Relaxed surfaces of InMo3O6 (P6322)

Miller indices refer to the conventional cell with roughly a = 4.9 Å, c = 14.0 Å. A slab's termination, or an adsorbate's site, needn't be the most stable one. Unless it was free, the lattice is the bulk crystal's, which may come from another functional.

A (0001) slab (4 In, 12 Mo and 24 O atoms), relaxed in r2SCAN:
40
Lattice="4.9278 0 0 0 8.5352 0 0 0 28.753" pbc="T T F"
In 0.011 5.686 7.739
O 0.818 1.422 9.639
O 3.283 2.849 9.643
O 0.794 4.3 9.615
O 3.311 5.69 9.618
O 0.796 7.078 9.615
O 3.283 8.532 9.643
Mo 1.641 0.009 10.832
Mo 4.102 1.422 10.837
Mo 1.643 2.835 10.832
Mo 4.09 4.254 10.866
Mo 1.647 5.688 10.862
Mo 4.092 7.127 10.865
O 3.269 0.01 12.069
O 0.81 1.427 12.057
O 3.279 2.83 12.069
O 0.818 4.247 12.065
O 3.282 5.697 12.082
O 0.828 7.126 12.065
In 0.062 2.851 14.372
In 2.402 7.119 14.381
O 4.11 1.429 16.671
O 1.636 2.858 16.688
O 4.123 4.278 16.684
O 1.654 5.695 16.696
O 4.113 7.097 16.683
O 1.646 8.515 16.688
Mo 0.817 1.42 17.891
Mo 3.3 2.86 17.888
Mo 0.823 4.277 17.921
Mo 3.29 5.69 17.916
Mo 0.821 7.102 17.921
Mo 3.302 8.522 17.887
O 1.67 0.032 19.138
O 4.081 1.423 19.135
O 1.668 2.811 19.138
O 4.108 4.265 19.11
O 1.646 5.69 19.114
O 4.108 7.116 19.11
In 2.453 1.418 21.014

A (0001) slab (2 In, 6 Mo and 12 O atoms), relaxed in r2SCAN with the first 7 atoms held:
20
Lattice="4.9278 0 0 -2.4639 4.2676 0 0 0 26.4275" pbc="T T F"
Mo 1.643 0 10.833
Mo -0.821 1.422 10.833
Mo 1.643 2.845 10.833
O 0.818 1.427 12.051
O -1.637 2.846 12.051
O 0.819 4.262 12.051
In 0 2.845 14.376
In 2.464 1.423 7.648
O 3.27 0.03 9.568
O 0.855 1.421 9.568
O 3.267 2.817 9.568
O -0.818 1.429 16.638
O 1.635 2.845 16.638
O -0.818 4.261 16.638
Mo 3.286 0.002 17.866
Mo 0.822 1.421 17.866
Mo 3.283 2.845 17.866
O 1.643 0 19.055
O -0.821 1.423 19.055
O 1.642 2.845 19.055
